Relaxed surfaces of Fe2GaSi (P4/mmm)

Miller indices refer to the conventional cell with roughly a = 2.8 Å, c = 5.7 Å. A slab's termination, or an adsorbate's site, needn't be the most stable one. Unless it was free, the lattice is the bulk crystal's, which may come from another functional.

A (102) slab (10 Fe, 5 Ga and 5 Si atoms, net moment 12.9 μB), relaxed in r2SCAN:
20
Lattice="2.771 0 0 0 7.9249 0 0 0 22.1955" pbc="T T F"
Ga 1.386 4.789 6.558
Fe 0 2.735 6.908
Si 1.386 0.781 7.1
Fe 0 6.744 7.257
Fe 0 0.95 9.01
Ga 1.386 3.002 9.014
Fe 0 5.086 9.014
Si 1.386 7.037 9.264
Ga 1.386 1.143 11.098
Fe 0 3.241 11.075
Si 1.386 5.105 11.098
Fe 0 6.969 11.12
Si 1.386 3.173 12.932
Fe 0 1.335 13.185
Fe 0 5.124 13.182
Ga 1.386 7.208 13.182
Fe 0 3.466 14.939
Si 1.386 1.504 15.096
Fe 0 7.475 15.288
Ga 1.386 5.421 15.637

A (102) slab with Cl added as an adsorbate (1 Cl, 30 Fe, 15 Ga and 15 Si atoms, net moment 39.3 μB), relaxed in r2SCAN with the first 36 atoms held:
61
Lattice="8.313 0 0 -2.771 7.9249 0 0 0 22.1955" pbc="T T F"
Ga -1.386 4.789 5.308
Ga 1.386 4.789 5.308
Ga 4.157 4.789 5.308
Fe 0 2.735 5.658
Fe 2.771 2.735 5.658
Fe 5.542 2.735 5.658
Si 1.386 0.781 5.85
Si 4.157 0.781 5.85
Si 6.928 0.781 5.85
Fe 0 6.744 6.007
Fe 2.771 6.744 6.007
Fe 5.542 6.744 6.007
Fe 0 0.95 7.76
Fe 2.771 0.95 7.76
Fe 5.542 0.95 7.76
Ga 1.386 3.002 7.764
Ga 4.157 3.002 7.764
Ga 6.928 3.002 7.764
Fe 0 5.086 7.764
Fe 2.771 5.086 7.764
Fe 5.542 5.086 7.764
Si -1.386 7.037 8.014
Si 1.386 7.037 8.014
Si 4.157 7.037 8.014
Ga 1.386 1.143 9.848
Ga 4.157 1.143 9.848
Ga 6.928 1.143 9.848
Fe 0 3.241 9.825
Fe 2.771 3.241 9.825
Fe 5.542 3.241 9.825
Si -1.386 5.105 9.848
Si 1.386 5.105 9.848
Si 4.157 5.105 9.848
Fe 0 6.969 9.87
Fe 2.771 6.969 9.87
Fe 5.542 6.969 9.87
Si 1.379 3.14 11.674
Si 4.182 3.19 11.681
Si 6.924 3.177 11.662
Fe -0.021 1.325 11.935
Fe 5.569 1.33 11.897
Fe -0.015 5.125 11.867
Fe 2.761 5.06 11.89
Fe 5.55 5.177 11.946
Fe 2.809 1.318 11.994
Ga -1.371 7.239 12.044
Ga 4.106 7.2 12.012
Ga 1.404 7.197 12.097
Fe 2.731 3.432 13.712
Fe -0.026 3.489 13.659
Fe 5.682 3.565 13.702
Si 4.297 1.658 13.764
Si 1.288 1.472 13.864
Si 6.931 1.478 13.875
Fe 5.484 7.454 14.122
Ga 1.381 5.448 14.21
Ga 4.088 5.431 14.329
Ga -1.257 5.574 14.38
Fe 0.204 7.758 14.505
Fe 2.691 7.601 14.633
Cl 4.11 0.015 16.537

A (102) slab with Cl added as an adsorbate (1 Cl, 30 Fe, 15 Ga and 15 Si atoms, net moment 38.3 μB), relaxed in r2SCAN with the first 36 atoms held:
61
Lattice="8.313 0 0 -2.771 7.9249 0 0 0 22.1955" pbc="T T F"
Ga -1.386 4.789 5.308
Ga 1.386 4.789 5.308
Ga 4.157 4.789 5.308
Fe 0 2.735 5.658
Fe 2.771 2.735 5.658
Fe 5.542 2.735 5.658
Si 1.386 0.781 5.85
Si 4.157 0.781 5.85
Si 6.928 0.781 5.85
Fe 0 6.744 6.007
Fe 2.771 6.744 6.007
Fe 5.542 6.744 6.007
Fe 0 0.95 7.76
Fe 2.771 0.95 7.76
Fe 5.542 0.95 7.76
Ga 1.386 3.002 7.764
Ga 4.157 3.002 7.764
Ga 6.928 3.002 7.764
Fe 0 5.086 7.764
Fe 2.771 5.086 7.764
Fe 5.542 5.086 7.764
Si -1.386 7.037 8.014
Si 1.386 7.037 8.014
Si 4.157 7.037 8.014
Ga 1.386 1.143 9.848
Ga 4.157 1.143 9.848
Ga 6.928 1.143 9.848
Fe 0 3.241 9.825
Fe 2.771 3.241 9.825
Fe 5.542 3.241 9.825
Si -1.386 5.105 9.848
Si 1.386 5.105 9.848
Si 4.157 5.105 9.848
Fe 0 6.969 9.87
Fe 2.771 6.969 9.87
Fe 5.542 6.969 9.87
Si 1.377 3.156 11.689
Si 4.174 3.198 11.702
Si 6.936 3.172 11.671
Fe -0.014 1.32 11.907
Fe 5.561 1.336 11.886
Fe -0.007 5.119 11.856
Fe 5.577 5.164 11.921
Ga 4.126 7.183 11.923
Fe 2.801 1.329 12.001
Fe 2.746 5.074 11.961
Ga -1.358 7.232 12.029
Ga 1.383 7.195 12.046
Fe -0.023 3.513 13.658
Fe 5.647 3.541 13.675
Si 1.25 1.503 13.834
Si 6.939 1.526 13.843
Si 4.325 1.613 13.816
Fe 2.742 3.408 13.765
Fe 5.448 7.45 14.029
Fe 2.809 7.5 14.112
Ga 1.367 5.449 14.312
Ga -1.289 5.574 14.321
Ga 4.13 5.384 14.386
Fe 0.137 7.786 14.554
Cl 3.029 0.109 16.691

A (102) slab with Cl added as an adsorbate (1 Cl, 30 Fe, 15 Ga and 15 Si atoms, net moment 37.6 μB), relaxed in r2SCAN with the first 36 atoms held:
61
Lattice="8.313 0 0 -2.771 7.9249 0 0 0 22.1955" pbc="T T F"
Ga -1.386 4.789 5.308
Ga 1.386 4.789 5.308
Ga 4.157 4.789 5.308
Fe 0 2.735 5.658
Fe 2.771 2.735 5.658
Fe 5.542 2.735 5.658
Si 1.386 0.781 5.85
Si 4.157 0.781 5.85
Si 6.928 0.781 5.85
Fe 0 6.744 6.007
Fe 2.771 6.744 6.007
Fe 5.542 6.744 6.007
Fe 0 0.95 7.76
Fe 2.771 0.95 7.76
Fe 5.542 0.95 7.76
Ga 1.386 3.002 7.764
Ga 4.157 3.002 7.764
Ga 6.928 3.002 7.764
Fe 0 5.086 7.764
Fe 2.771 5.086 7.764
Fe 5.542 5.086 7.764
Si -1.386 7.037 8.014
Si 1.386 7.037 8.014
Si 4.157 7.037 8.014
Ga 1.386 1.143 9.848
Ga 4.157 1.143 9.848
Ga 6.928 1.143 9.848
Fe 0 3.241 9.825
Fe 2.771 3.241 9.825
Fe 5.542 3.241 9.825
Si -1.386 5.105 9.848
Si 1.386 5.105 9.848
Si 4.157 5.105 9.848
Fe 0 6.969 9.87
Fe 2.771 6.969 9.87
Fe 5.542 6.969 9.87
Si 1.372 3.18 11.705
Si 4.17 3.188 11.71
Si 6.925 3.174 11.668
Fe -0.017 1.334 11.884
Fe 5.558 1.332 11.906
Fe 5.576 5.14 11.879
Fe -0.018 5.169 11.861
Ga 4.157 7.18 11.905
Fe 2.772 1.359 11.998
Ga -1.397 7.235 11.975
Ga 1.398 7.206 11.965
Fe 2.741 5.045 12.115
Fe -0.014 3.539 13.598
Fe 5.57 3.506 13.628
Si 1.216 1.503 13.831
Si 6.94 1.559 13.825
Si 4.326 1.509 13.881
Fe 2.741 3.317 13.958
Fe 2.85 7.448 14.009
Fe 5.452 7.496 14.056
Fe 0.007 7.634 14.123
Ga 4.207 5.401 14.31
Ga -1.373 5.506 14.327
Ga 1.331 5.521 14.44
Cl 2.251 4.044 16.195

A (102) slab with H added as an adsorbate (30 Fe, 15 Ga, 1 H and 15 Si atoms, net moment 38 μB), relaxed in r2SCAN with the first 36 atoms held:
61
Lattice="8.313 0 0 -2.771 7.9249 0 0 0 22.1955" pbc="T T F"
Ga -1.386 4.789 5.308
Ga 1.386 4.789 5.308
Ga 4.157 4.789 5.308
Fe 0 2.735 5.658
Fe 2.771 2.735 5.658
Fe 5.542 2.735 5.658
Si 1.386 0.781 5.85
Si 4.157 0.781 5.85
Si 6.928 0.781 5.85
Fe 0 6.744 6.007
Fe 2.771 6.744 6.007
Fe 5.542 6.744 6.007
Fe 0 0.95 7.76
Fe 2.771 0.95 7.76
Fe 5.542 0.95 7.76
Ga 1.386 3.002 7.764
Ga 4.157 3.002 7.764
Ga 6.928 3.002 7.764
Fe 0 5.086 7.764
Fe 2.771 5.086 7.764
Fe 5.542 5.086 7.764
Si -1.386 7.037 8.014
Si 1.386 7.037 8.014
Si 4.157 7.037 8.014
Ga 1.386 1.143 9.848
Ga 4.157 1.143 9.848
Ga 6.928 1.143 9.848
Fe 0 3.241 9.825
Fe 2.771 3.241 9.825
Fe 5.542 3.241 9.825
Si -1.386 5.105 9.848
Si 1.386 5.105 9.848
Si 4.157 5.105 9.848
Fe 0 6.969 9.87
Fe 2.771 6.969 9.87
Fe 5.542 6.969 9.87
Si 1.387 3.175 11.688
Si 4.161 3.204 11.681
Si 6.924 3.183 11.679
Fe 2.794 1.355 11.933
Fe 5.532 1.352 11.927
Fe 2.774 5.136 11.912
Fe 5.536 5.166 11.919
Ga 1.382 7.207 11.924
Fe -0.01 1.34 11.969
Fe 0.003 5.102 11.951
Ga -1.344 7.219 11.999
Ga 4.122 7.225 11.985
Fe -0.083 3.436 13.729
Fe 2.795 3.499 13.673
Fe 5.601 3.534 13.693
Si 4.18 1.607 13.83
Si 1.44 1.509 13.853
Si 6.845 1.48 13.888
Fe 2.648 7.52 14.149
Fe 5.529 7.539 14.061
Fe 0.141 7.553 14.122
Ga 1.357 5.347 14.272
Ga -1.363 5.524 14.393
Ga 4.152 5.482 14.37
H 1.355 7.107 15.232

A (102) slab with H added as an adsorbate (30 Fe, 15 Ga, 1 H and 15 Si atoms, net moment 38 μB), relaxed in r2SCAN with the first 36 atoms held:
61
Lattice="8.313 0 0 -2.771 7.9249 0 0 0 22.1955" pbc="T T F"
Ga -1.386 4.789 5.308
Ga 1.386 4.789 5.308
Ga 4.157 4.789 5.308
Fe 0 2.735 5.658
Fe 2.771 2.735 5.658
Fe 5.542 2.735 5.658
Si 1.386 0.781 5.85
Si 4.157 0.781 5.85
Si 6.928 0.781 5.85
Fe 0 6.744 6.007
Fe 2.771 6.744 6.007
Fe 5.542 6.744 6.007
Fe 0 0.95 7.76
Fe 2.771 0.95 7.76
Fe 5.542 0.95 7.76
Ga 1.386 3.002 7.764
Ga 4.157 3.002 7.764
Ga 6.928 3.002 7.764
Fe 0 5.086 7.764
Fe 2.771 5.086 7.764
Fe 5.542 5.086 7.764
Si -1.386 7.037 8.014
Si 1.386 7.037 8.014
Si 4.157 7.037 8.014
Ga 1.386 1.143 9.848
Ga 4.157 1.143 9.848
Ga 6.928 1.143 9.848
Fe 0 3.241 9.825
Fe 2.771 3.241 9.825
Fe 5.542 3.241 9.825
Si -1.386 5.105 9.848
Si 1.386 5.105 9.848
Si 4.157 5.105 9.848
Fe 0 6.969 9.87
Fe 2.771 6.969 9.87
Fe 5.542 6.969 9.87
Si 1.388 3.19 11.695
Si 4.153 3.189 11.681
Si 6.927 3.189 11.683
Fe 5.551 1.359 11.922
Fe -0.007 5.138 11.925
Fe 2.77 5.123 11.946
Fe 5.55 5.139 11.921
Ga -1.388 7.222 11.923
Ga 4.138 7.216 11.938
Fe -0.003 1.348 11.967
Fe 2.764 1.346 11.966
Ga 1.409 7.219 11.964
Fe -0.025 3.501 13.713
Fe 2.798 3.472 13.715
Fe 5.536 3.495 13.687
Si 4.215 1.482 13.865
Si 6.874 1.528 13.875
Si 1.378 1.553 13.888
Fe -0.041 7.499 14.045
Fe 5.545 7.528 14.04
Fe 2.825 7.493 14.062
Ga 1.408 5.474 14.336
Ga 4.15 5.455 14.345
Ga -1.407 5.455 14.406
H 2.896 7.291 15.567

A (102) slab with O added as an adsorbate (30 Fe, 15 Ga, 1 O and 15 Si atoms, net moment 38.6 μB), relaxed in r2SCAN with the first 36 atoms held:
61
Lattice="8.313 0 0 -2.771 7.9249 0 0 0 22.1955" pbc="T T F"
Ga -1.386 4.789 5.308
Ga 1.386 4.789 5.308
Ga 4.157 4.789 5.308
Fe 0 2.735 5.658
Fe 2.771 2.735 5.658
Fe 5.542 2.735 5.658
Si 1.386 0.781 5.85
Si 4.157 0.781 5.85
Si 6.928 0.781 5.85
Fe 0 6.744 6.007
Fe 2.771 6.744 6.007
Fe 5.542 6.744 6.007
Fe 0 0.95 7.76
Fe 2.771 0.95 7.76
Fe 5.542 0.95 7.76
Ga 1.386 3.002 7.764
Ga 4.157 3.002 7.764
Ga 6.928 3.002 7.764
Fe 0 5.086 7.764
Fe 2.771 5.086 7.764
Fe 5.542 5.086 7.764
Si -1.386 7.037 8.014
Si 1.386 7.037 8.014
Si 4.157 7.037 8.014
Ga 1.386 1.143 9.848
Ga 4.157 1.143 9.848
Ga 6.928 1.143 9.848
Fe 0 3.241 9.825
Fe 2.771 3.241 9.825
Fe 5.542 3.241 9.825
Si -1.386 5.105 9.848
Si 1.386 5.105 9.848
Si 4.157 5.105 9.848
Fe 0 6.969 9.87
Fe 2.771 6.969 9.87
Fe 5.542 6.969 9.87
Si 1.378 3.199 11.669
Si 4.162 3.159 11.664
Si 6.933 3.162 11.671
Fe 0.018 1.328 11.945
Fe 2.752 1.339 11.95
Fe 5.547 1.31 11.929
Fe -0.009 5.137 11.914
Fe 2.772 5.146 11.918
Fe 5.542 5.099 11.924
Ga -1.391 7.205 12.011
Ga 1.361 7.207 11.964
Ga 4.186 7.195 11.974
Fe -0.048 3.488 13.644
Fe 2.87 3.48 13.65
Fe 5.5 3.451 13.672
Si 4.172 1.475 13.829
Si 6.914 1.531 13.829
Si 1.393 1.695 13.807
Fe 2.773 7.451 14.063
Fe 0.04 7.4 14.178
Fe 5.486 7.46 14.191
Ga -1.429 5.374 14.318
Ga 1.413 5.345 14.393
Ga 4.156 5.411 14.442
O 1.392 0.589 15.037

A (102) slab with O added as an adsorbate (30 Fe, 15 Ga, 1 O and 15 Si atoms, net moment 37.9 μB), relaxed in r2SCAN with the first 36 atoms held:
61
Lattice="8.313 0 0 -2.771 7.9249 0 0 0 22.1955" pbc="T T F"
Ga -1.386 4.789 5.308
Ga 1.386 4.789 5.308
Ga 4.157 4.789 5.308
Fe 0 2.735 5.658
Fe 2.771 2.735 5.658
Fe 5.542 2.735 5.658
Si 1.386 0.781 5.85
Si 4.157 0.781 5.85
Si 6.928 0.781 5.85
Fe 0 6.744 6.007
Fe 2.771 6.744 6.007
Fe 5.542 6.744 6.007
Fe 0 0.95 7.76
Fe 2.771 0.95 7.76
Fe 5.542 0.95 7.76
Ga 1.386 3.002 7.764
Ga 4.157 3.002 7.764
Ga 6.928 3.002 7.764
Fe 0 5.086 7.764
Fe 2.771 5.086 7.764
Fe 5.542 5.086 7.764
Si -1.386 7.037 8.014
Si 1.386 7.037 8.014
Si 4.157 7.037 8.014
Ga 1.386 1.143 9.848
Ga 4.157 1.143 9.848
Ga 6.928 1.143 9.848
Fe 0 3.241 9.825
Fe 2.771 3.241 9.825
Fe 5.542 3.241 9.825
Si -1.386 5.105 9.848
Si 1.386 5.105 9.848
Si 4.157 5.105 9.848
Fe 0 6.969 9.87
Fe 2.771 6.969 9.87
Fe 5.542 6.969 9.87
Si 1.392 3.192 11.69
Si 4.155 3.183 11.694
Si 6.919 3.194 11.685
Fe 5.548 1.346 11.925
Fe 0.014 5.121 11.932
Fe 2.779 5.125 11.928
Fe 5.535 5.129 11.937
Ga -1.38 7.191 11.934
Ga 1.395 7.221 11.918
Ga 4.146 7.214 11.895
Fe 2.746 1.348 11.969
Fe 0 1.362 11.985
Fe -0.123 3.513 13.746
Fe 2.814 3.493 13.713
Fe 5.574 3.462 13.696
Si 4.189 1.486 13.838
Si 1.372 1.291 13.871
Si 6.879 1.486 13.869
Fe 0.047 7.449 14.018
Fe 5.444 7.45 13.994
Fe 2.825 7.465 14.017
Ga 1.432 5.491 14.257
Ga 4.181 5.394 14.41
Ga -1.423 5.495 14.413
O 1.356 2.628 14.825

A (102) slab with O added as an adsorbate (30 Fe, 15 Ga, 1 O and 15 Si atoms, net moment 37 μB), relaxed in r2SCAN with the first 36 atoms held:
61
Lattice="8.313 0 0 -2.771 7.9249 0 0 0 22.1955" pbc="T T F"
Ga -1.386 4.789 5.308
Ga 1.386 4.789 5.308
Ga 4.157 4.789 5.308
Fe 0 2.735 5.658
Fe 2.771 2.735 5.658
Fe 5.542 2.735 5.658
Si 1.386 0.781 5.85
Si 4.157 0.781 5.85
Si 6.928 0.781 5.85
Fe 0 6.744 6.007
Fe 2.771 6.744 6.007
Fe 5.542 6.744 6.007
Fe 0 0.95 7.76
Fe 2.771 0.95 7.76
Fe 5.542 0.95 7.76
Ga 1.386 3.002 7.764
Ga 4.157 3.002 7.764
Ga 6.928 3.002 7.764
Fe 0 5.086 7.764
Fe 2.771 5.086 7.764
Fe 5.542 5.086 7.764
Si -1.386 7.037 8.014
Si 1.386 7.037 8.014
Si 4.157 7.037 8.014
Ga 1.386 1.143 9.848
Ga 4.157 1.143 9.848
Ga 6.928 1.143 9.848
Fe 0 3.241 9.825
Fe 2.771 3.241 9.825
Fe 5.542 3.241 9.825
Si -1.386 5.105 9.848
Si 1.386 5.105 9.848
Si 4.157 5.105 9.848
Fe 0 6.969 9.87
Fe 2.771 6.969 9.87
Fe 5.542 6.969 9.87
Si 1.381 3.163 11.7
Si 4.16 3.165 11.676
Si 6.926 3.16 11.677
Fe -0.009 1.32 11.927
Fe 2.772 1.318 11.932
Fe 5.548 1.304 11.894
Fe 5.542 5.128 11.906
Ga 1.387 7.185 11.942
Ga 4.143 7.196 11.949
Fe 0.006 5.11 11.961
Fe 2.763 5.107 11.968
Ga -1.376 7.2 11.962
Fe 5.569 3.456 13.63
Fe -0.046 3.422 13.683
Fe 2.793 3.417 13.686
Si 1.351 1.491 13.827
Si 6.91 1.495 13.836
Si 4.206 1.564 13.756
Fe 5.52 7.444 14.041
Fe 0.055 7.52 14.115
Fe 2.743 7.476 14.11
Ga -1.39 5.398 14.331
Ga 4.176 5.364 14.331
Ga 1.378 4.994 14.734
O 1.386 6.751 15.277

A (102) slab (12 Fe, 6 Ga and 6 Si atoms, net moment 12.4 μB), relaxed in r2SCAN:
24
Lattice="2.771 0 0 0 7.9249 0 0 0 24.1763" pbc="T T F"
Ga 1.386 4.807 6.547
Fe 0 2.764 6.944
Si 1.386 0.798 7.091
Fe 0 6.758 7.242
Fe 0 0.968 8.989
Fe 0 5.101 9.011
Ga 1.386 3.025 9.053
Si 1.386 7.044 9.236
Ga 1.386 1.145 11.065
Fe 0 3.234 11.101
Fe 0 6.983 11.071
Si 1.386 5.111 11.163
Si 1.386 3.162 13.013
Fe 0 1.289 13.106
Fe 0 5.038 13.076
Ga 1.386 7.127 13.111
Si 1.386 1.228 14.94
Ga 1.386 5.247 15.123
Fe 0 3.171 15.165
Fe 0 7.304 15.188
Fe 0 1.514 16.934
Si 1.386 7.474 17.085
Fe 0 5.508 17.233
Ga 1.386 3.465 17.629

A (110) slab (12 Fe, 6 Ga and 6 Si atoms, net moment 11 μB), relaxed in r2SCAN:
24
Lattice="3.9188 0 0 0 5.6648 0 0 0 23.937" pbc="T T F"
Ga 0 0 6.703
Si 0 2.832 6.973
Fe 1.959 1.497 7.064
Fe 1.959 4.168 7.064
Fe 0 1.509 8.937
Fe 0 4.156 8.937
Ga 1.959 0 9.069
Si 1.959 2.832 9.137
Ga 0 0 10.962
Fe 1.959 1.503 11.004
Si 0 2.832 10.969
Fe 1.959 4.162 11.004
Fe 0 1.503 12.933
Fe 0 4.162 12.933
Ga 1.959 0 12.975
Si 1.959 2.832 12.968
Si 0 2.832 14.8
Ga 0 0 14.868
Fe 1.959 1.509 15
Fe 1.959 4.156 15
Fe 0 1.497 16.873
Fe 0 4.168 16.873
Si 1.959 2.832 16.964
Ga 1.959 0 17.234

A (112) slab (14 Fe, 7 Ga and 7 Si atoms, net moment 9.9 μB), relaxed in r2SCAN:
28
Lattice="3.9188 0 0 0 6.8882 0 0 0 25.312" pbc="T T F"
Fe 0 1.143 7.264
Ga 0 5.579 7.596
Si 1.959 2.489 7.766
Fe 1.959 0.199 8.473
Fe 0 3.343 8.526
Ga 1.959 4.678 9.284
Si 0 1.231 9.614
Fe 1.959 2.309 10.181
Fe 0 5.903 10.207
Ga 0 3.561 11.014
Si 1.959 0.104 11.075
Fe 0 1.176 11.851
Fe 1.959 4.802 11.858
Ga 1.959 2.429 12.656
Si 0 5.873 12.656
Fe 1.959 0.057 13.454
Fe 0 3.683 13.461
Si 1.959 4.755 14.237
Ga 0 1.297 14.298
Fe 1.959 2.55 15.131
Fe 0 5.844 15.105
Si 0 3.627 15.698
Ga 1.959 0.18 16.028
Fe 0 1.516 16.786
Fe 1.959 4.66 16.839
Si 1.959 2.369 17.545
Ga 0 6.168 17.716
Fe 0 3.716 18.048

A (321) slab (28 Fe, 14 Ga and 14 Si atoms, net moment 27.7 μB), relaxed in r2SCAN with the first 22 atoms held:
56
Lattice="6.8882 0 0 1.3146 8.2918 0 0 0 24.5987" pbc="T T F"
Ga 5.773 2.492 10.294
Fe 1.243 1.761 10.472
Si 3.444 0.926 10.675
Fe 5.646 0.091 10.878
Ga 2.429 7.652 11.055
Fe 4.787 6.922 11.233
Si 6.988 6.086 11.436
Fe 2.301 5.251 11.639
Ga 4.659 4.521 11.817
Fe 7.016 3.79 11.995
Si 2.329 2.955 12.198
Fe 4.531 2.12 12.401
Ga 6.888 1.389 12.579
Fe 2.357 0.659 12.756
Si 5.873 8.115 12.959
Fe 1.187 7.28 13.162
Ga 3.544 6.549 13.34
Fe 5.901 5.819 13.518
Si 1.215 4.984 13.721
Fe 3.416 4.148 13.924
Ga 5.773 3.418 14.102
Fe 1.243 2.687 14.279
Ga 2.164 6.834 6.988
Fe 6.445 7.728 7.009
Si 6.942 5.429 7.408
Fe 4.556 6.079 7.369
Ga 4.518 3.517 7.565
Fe 2.216 4.429 7.783
Fe 6.944 3.079 8.135
Si 2.303 2.132 8.355
Ga 6.932 0.525 8.537
Fe 4.54 1.218 8.499
Fe 3.807 8.029 8.705
Si 5.927 7.172 9.248
Fe 1.179 6.36 9.357
Fe 5.895 4.8 9.536
Ga 3.522 5.607 9.555
Si 1.262 4.068 10.013
Fe 3.448 3.232 10.08
Si 3.395 1.908 14.358
Ga 1.1 0.307 14.868
Fe 5.493 0.962 15.082
Fe 4.804 7.835 15.141
Si 7.1 6.876 15.164
Fe 2.362 6.145 15.48
Fe 6.968 4.643 15.937
Ga 4.652 5.379 15.856
Si 2.336 3.857 16.002
Fe 4.651 2.986 16.286
Fe 2.751 1.453 16.562
Ga 7.181 2.425 16.849
Fe 0.04 0.05 17.064
Fe 5.897 7.093 17.134
Si 1.119 6.039 17.462
Ga 3.507 7.338 17.463
Si 4.884 1.043 17.599

A (212) slab (20 Fe, 10 Ga and 10 Si atoms, net moment 15 μB), relaxed in r2SCAN:
40
Lattice="6.1961 0 0 1.2392 6.1833 0 0 0 24.4339" pbc="T T F"
Ga 5.399 0.528 6.806
Si 2.849 3.7 6.879
Fe 0.987 2.164 7.09
Fe 4.695 5.115 7.226
Ga 3.151 1.298 7.963
Fe 5.039 2.895 8.065
Fe 2.548 5.889 8.105
Si 6.861 4.368 8.163
Fe 2.495 3.379 9.234
Fe 4.949 0.107 9.322
Ga 0.613 1.718 9.454
Si 4.34 4.832 9.513
Fe 2.496 0.616 10.518
Ga 4.344 2.242 10.469
Fe 6.233 3.882 10.458
Si 1.873 5.343 10.511
Fe 3.711 4.351 11.631
Fe 6.182 1.095 11.683
Ga 1.864 2.732 11.654
Si 5.578 5.82 11.668
Si 1.857 0.141 12.766
Fe 3.724 1.61 12.803
Ga 5.572 3.229 12.78
Fe 1.254 4.866 12.751
Si 5.562 0.618 13.922
Fe 4.94 5.344 13.916
Fe 1.202 2.078 13.976
Ga 3.092 3.719 13.965
Si 3.095 1.128 14.921
Ga 6.822 4.242 14.98
Fe 2.486 5.853 15.112
Fe 4.94 2.581 15.2
Fe 4.888 0.071 16.329
Si 0.574 1.593 16.271
Fe 2.396 3.066 16.369
Ga 4.284 4.663 16.471
Fe 2.74 0.845 17.208
Fe 6.449 3.797 17.344
Si 4.586 2.261 17.555
Ga 2.037 5.433 17.627

A (111) slab (24 Fe, 12 Ga and 12 Si atoms, net moment 18.9 μB), relaxed in r2SCAN:
48
Lattice="3.9188 0 0 0 11.9883 0 0 0 25.2505" pbc="T T F"
Ga 0 11.226 6.969
Fe 1.959 0.846 7.526
Fe 0 6.93 7.689
Si 0 1.94 7.813
Si 1.959 8.28 7.872
Fe 1.959 3.155 8.421
Fe 0 9.248 8.439
Ga 0 4.661 8.563
Ga 1.959 10.697 8.835
Fe 1.959 6.151 9.082
Fe 0 0.105 9.397
Si 1.959 1.257 9.923
Si 0 7.474 9.994
Fe 0 2.676 10.109
Fe 1.959 8.631 10.302
Ga 1.959 4.107 10.707
Ga 0 10.067 10.8
Fe 0 5.506 11.145
Fe 1.959 11.451 11.312
Si 0 0.732 11.696
Si 1.959 6.772 11.716
Fe 1.959 2.029 12.077
Fe 0 7.991 12.215
Ga 0 3.443 12.563
Ga 1.959 9.416 12.688
Fe 1.959 4.867 13.036
Fe 0 10.829 13.173
Si 0 6.086 13.534
Si 1.959 0.138 13.555
Fe 0 1.408 13.939
Fe 1.959 7.352 14.106
Ga 1.959 2.792 14.451
Ga 0 8.751 14.544
Fe 0 4.228 14.949
Fe 1.959 10.182 15.142
Si 1.959 5.384 15.257
Si 0 11.602 15.328
Fe 1.959 0.765 15.854
Fe 0 6.708 16.168
Ga 0 2.162 16.415
Ga 1.959 8.198 16.688
Fe 1.959 3.611 16.812
Fe 0 9.704 16.83
Si 0 4.578 17.378
Si 1.959 10.918 17.438
Fe 1.959 5.928 17.562
Fe 0 0.024 17.725
Ga 1.959 1.632 18.282

A (320) slab (28 Fe, 14 Ga and 14 Si atoms, net moment 28.9 μB), relaxed in r2SCAN with the first 20 atoms held:
56
Lattice="5.6648 0 0 0 9.991 0 0 0 24.5153" pbc="T T F"
Fe 1.511 6.917 10.528
Fe 4.154 6.917 10.528
Ga 0 8.838 10.913
Si 2.832 8.838 10.913
Fe 1.511 0.769 11.297
Fe 4.154 0.769 11.297
Ga 0 2.69 11.681
Si 2.832 2.69 11.681
Fe 1.511 4.611 12.065
Fe 4.154 4.611 12.065
Ga 0 6.533 12.45
Si 2.832 6.533 12.45
Fe 1.511 8.454 12.834
Fe 4.154 8.454 12.834
Ga 0 0.384 13.218
Si 2.832 0.384 13.218
Fe 1.511 2.306 13.603
Fe 4.154 2.306 13.603
Ga 0 4.227 13.987
Si 2.832 4.227 13.987
Ga 0 3.654 7.13
Ga 0 9.753 7.072
Si 2.832 9.801 7.172
Si 2.832 3.607 7.262
Fe 1.451 1.703 7.45
Fe 4.214 1.703 7.45
Fe 1.484 5.267 8.218
Fe 4.18 5.267 8.218
Ga 0 7.237 8.429
Si 2.832 7.236 8.653
Fe 1.483 9.149 8.913
Fe 4.181 9.149 8.913
Si 2.832 0.975 9.425
Ga 0 1.116 9.421
Fe 1.626 3.098 9.542
Fe 4.039 3.098 9.542
Ga 0 5.006 10.189
Si 2.832 5.101 10.259
Fe 1.488 6.126 14.418
Fe 4.177 6.126 14.418
Si 2.832 8.007 14.636
Ga 0 8.044 14.713
Fe 1.514 9.93 15.281
Fe 4.151 9.93 15.281
Si 2.832 1.914 15.447
Ga 0 1.916 15.567
Fe 1.532 3.876 16.072
Fe 4.133 3.876 16.072
Si 2.832 5.905 16.345
Ga 0 5.839 16.586
Fe 1.504 7.92 16.72
Fe 4.161 7.92 16.72
Fe 1.578 1.87 17.496
Fe 4.087 1.87 17.496
Si 2.832 9.812 17.45
Ga 0 9.801 17.645

A (320) slab (28 Fe, 14 Ga and 14 Si atoms, net moment 31.9 μB), relaxed in r2SCAN:
56
Lattice="5.6648 0 0 0 9.991 0 0 0 24.8995" pbc="T T F"
Fe 4.147 0.08 7.078
Ga 0.247 1.891 7.131
Si 2.639 1.863 7.197
Si 3.16 5.765 7.6
Fe 4.196 3.537 7.725
Ga 5.608 5.73 7.665
Fe 1.654 4.02 7.923
Fe 4.256 7.724 8.348
Fe 1.645 7.258 8.568
Ga 0.251 9.429 8.658
Si 2.767 9.431 8.901
Fe 4.248 1.435 9.091
Fe 1.557 1.443 9.311
Ga 0.007 3.421 9.732
Si 2.86 3.272 9.826
Fe 3.916 5.379 9.935
Fe 1.551 5.363 10.051
Ga 5.606 7.279 10.469
Si 2.882 7.39 10.608
Fe 1.477 9.2 10.845
Fe 4.193 9.267 10.759
Ga 0.016 1.15 11.248
Si 2.813 1.132 11.309
Fe 1.492 3.107 11.704
Fe 4.172 3.057 11.668
Ga 5.627 5.003 12.061
Si 2.843 4.969 12.175
Fe 1.491 6.898 12.426
Fe 4.173 6.936 12.473
Si 2.821 8.865 12.725
Ga 0.038 8.831 12.839
Fe 4.173 0.736 13.195
Fe 1.493 0.785 13.231
Si 2.852 2.71 13.59
Ga 5.649 2.693 13.651
Fe 1.472 4.566 14.14
Fe 4.188 4.633 14.055
Si 2.783 6.444 14.291
Ga 0.059 6.555 14.431
Fe 4.114 8.47 14.848
Fe 1.749 8.455 14.965
Si 2.804 0.57 15.074
Ga 5.658 0.422 15.168
Fe 4.108 2.4 15.589
Fe 1.416 2.407 15.808
Si 2.898 4.403 15.998
Ga 5.413 4.405 16.241
Fe 4.02 6.576 16.331
Fe 1.409 6.11 16.552
Fe 4.011 9.814 16.976
Fe 1.469 0.306 17.174
Ga 0.056 8.104 17.235
Si 2.504 8.069 17.3
Si 3.026 1.98 17.702
Ga 5.418 1.952 17.769
Fe 1.518 3.763 17.821
